Relaxed structures: P42/nmc HgI2(001) on Pnma CaSc2O4(001)

3 cells of HgI2(001) on 2 of CaSc2O4(001), with [110] along [010]; the film is strained by +0.9% and +0.9% in the plane and −1.1% along its normal. The learned potential PET-MAD placed the film on the substrate, for up to three pairs of terminations. DFT then relaxed up to 6 Å on each side of the interface, with the rest of the substrate held and the rest of the film rigid, and the same atoms of each slab alone.

The interface (16 Ca, 12 Hg, 24 I, 64 O and 32 Sc atoms), relaxed in r2SCAN+rVV10:
148
Lattice="-6.2789 0 0 -3.1395 -9.4215 0 0 0 60.48" pbc="T T F"
O -7.061 -9.201 7.578
O -3.921 -9.201 7.578
O -5.493 -2.657 8.159
O -2.354 -2.657 8.159
Ca -7.062 -7.113 8.334
Ca -3.922 -7.113 8.334
Sc -5.491 -0.6 8.49
Sc -2.352 -0.6 8.49
Sc -7.063 -3.787 8.636
Sc -3.923 -3.787 8.636
O -5.493 -5.368 8.688
O -2.353 -5.368 8.688
O -8.632 -8.082 9.684
O -5.493 -8.082 9.684
O -3.924 -1.083 10.108
O -0.785 -1.083 10.108
O -7.063 -3.959 10.628
O -3.923 -3.959 10.628
Sc -7.062 -8.673 11.031
Sc -3.923 -8.673 11.031
Sc -5.492 -5.377 11.039
Sc -2.353 -5.377 11.039
Ca -5.494 -2.227 11.423
Ca -2.354 -2.227 11.423
O -7.063 -6.606 11.717
O -3.924 -6.606 11.717
O -8.632 -9.184 12.242
O -5.493 -9.184 12.242
O -5.494 -4.515 12.93
O -2.355 -4.515 12.93
O -3.924 -1.962 13.413
O -0.785 -1.962 13.413
Ca -5.494 -7.013 13.629
Ca -2.355 -7.013 13.629
Sc -7.064 -3.957 14.14
Sc -3.924 -3.957 14.14
Sc -5.494 -0.668 14.083
Sc -2.355 -0.668 14.083
O -7.064 -8.667 14.484
O -3.924 -8.667 14.484
O -7.064 -5.883 15.068
O -3.924 -5.883 15.068
O -5.494 -3.539 15.59
O -2.355 -3.539 15.59
O -5.494 -0.754 16.173
O -2.355 -0.754 16.173
Sc -5.494 -5.465 16.517
Sc -2.355 -5.465 16.517
Sc -7.064 -8.754 16.574
Sc -3.924 -8.754 16.574
Ca -7.064 -2.409 17.028
Ca -3.924 -2.409 17.028
O -8.633 -7.46 17.244
O -5.494 -7.46 17.244
O -7.064 -4.907 17.727
O -3.924 -4.907 17.727
O -3.924 -0.196 18.482
O -0.785 -0.196 18.482
O -5.494 -2.749 18.965
O -2.355 -2.749 18.965
Ca -7.064 -7.119 19.181
Ca -3.924 -7.119 19.181
Sc -7.064 -4.043 19.635
Sc -3.924 -4.043 19.635
Sc -5.494 -0.754 19.692
Sc -2.355 -0.754 19.692
O -5.494 -5.465 20.036
O -2.355 -5.465 20.036
O -8.633 -8.25 20.619
O -5.494 -8.25 20.619
O -3.924 -1.172 21.141
O -0.785 -1.172 21.141
O -7.064 -3.956 21.725
O -3.924 -3.956 21.725
Sc -7.064 -8.667 22.069
Sc -3.924 -8.667 22.069
Sc -5.494 -5.378 22.125
Sc -2.355 -5.378 22.125
Ca -5.494 -2.302 22.58
Ca -2.355 -2.302 22.58
O -7.064 -6.673 22.796
O -3.924 -6.673 22.796
O -8.633 -9.226 23.279
O -5.494 -9.226 23.279
O -5.498 -4.466 23.971
O -2.355 -4.469 23.973
O -3.927 -1.912 24.516
O -0.786 -1.912 24.505
Ca -5.492 -6.973 24.759
Ca -2.36 -6.974 24.765
Sc -7.065 -3.957 25.179
Sc -3.927 -3.965 25.17
Sc -5.501 -0.669 25.182
Sc -2.351 -0.669 25.184
O -7.064 -8.669 25.567
O -3.927 -8.681 25.608
O -7.062 -5.817 26.089
O -3.931 -5.807 26.09
O -5.502 -3.433 26.562
O -2.356 -3.429 26.555
O -5.479 -0.709 27.435
O -2.374 -0.707 27.44
Sc -7.067 -8.572 27.56
Sc -3.923 -8.585 27.639
Sc -2.345 -5.378 27.64
Sc -5.512 -5.375 27.651
Ca -3.928 -2.441 27.887
O -8.628 -7.41 28.007
O -5.502 -7.417 28.042
Ca -7.075 -2.456 27.962
O -7.076 -4.574 28.623
O -3.925 -4.612 28.642
I -0.432 -0.282 30.827
I -3.778 -3.447 30.949
I -6.703 -6.608 31.014
Hg -4.677 -7.867 32.592
Hg -7.444 -4.871 32.916
Hg -3.843 -1.728 32.956
I -3.506 -6.069 34.334
I -6.745 -2.753 34.379
I -6.646 -9.046 34.576
I -3.539 -9.242 37.139
I -6.678 -6.101 37.139
I -3.539 -2.961 37.139
Hg -8.246 -7.671 38.891
Hg -5.106 -4.531 38.891
Hg -1.967 -1.39 38.891
I -6.675 -9.242 40.639
I -3.535 -6.101 40.639
I -6.675 -2.961 40.639
I -3.528 -9.232 43.359
I -6.667 -6.092 43.359
I -3.528 -2.951 43.359
Hg -5.113 -7.679 45.106
Hg -1.974 -4.538 45.106
Hg -5.113 -1.397 45.106
I -6.68 -9.243 46.859
I -3.54 -6.103 46.859
I -6.68 -2.962 46.859
I -3.531 -9.245 49.461
I -6.67 -6.104 49.461
I -3.531 -2.963 49.461
Hg -8.244 -7.67 51.215
Hg -5.105 -4.529 51.215
Hg -1.966 -1.389 51.215
I -6.673 -9.243 52.967
I -3.534 -6.102 52.967
I -6.673 -2.962 52.967

The strained slab of P42/nmc HgI2(001) alone (12 Hg and 24 I atoms), relaxed in r2SCAN+rVV10:
36
Lattice="-6.2789 0 0 -3.1395 -9.4215 0 0 0 35.84" pbc="T T F"
I -3.504 -9.328 6.946
I -6.639 -6.188 6.941
I -3.505 -3.046 6.947
Hg -5.039 -7.729 8.695
Hg -1.9 -4.59 8.691
Hg -5.04 -1.445 8.694
I -6.623 -9.298 10.442
I -3.481 -6.16 10.44
I -6.621 -3.022 10.441
I -3.489 -9.299 13.07
I -6.629 -6.159 13.07
I -3.489 -3.018 13.07
Hg -8.196 -7.729 14.823
Hg -5.057 -4.588 14.823
Hg -1.918 -1.448 14.823
I -6.625 -9.299 16.571
I -3.486 -6.159 16.571
I -6.625 -3.018 16.571
I -3.478 -9.29 19.291
I -6.618 -6.149 19.291
I -3.478 -3.009 19.291
Hg -5.064 -7.736 21.038
Hg -1.924 -4.595 21.038
Hg -5.064 -1.455 21.038
I -6.63 -9.3 22.791
I -3.491 -6.16 22.791
I -6.63 -3.019 22.791
I -3.481 -9.302 25.393
I -6.621 -6.162 25.393
I -3.481 -3.021 25.393
Hg -8.195 -7.727 27.147
Hg -5.056 -4.587 27.147
Hg -1.916 -1.446 27.147
I -6.623 -9.3 28.899
I -3.484 -6.16 28.899
I -6.623 -3.019 28.899
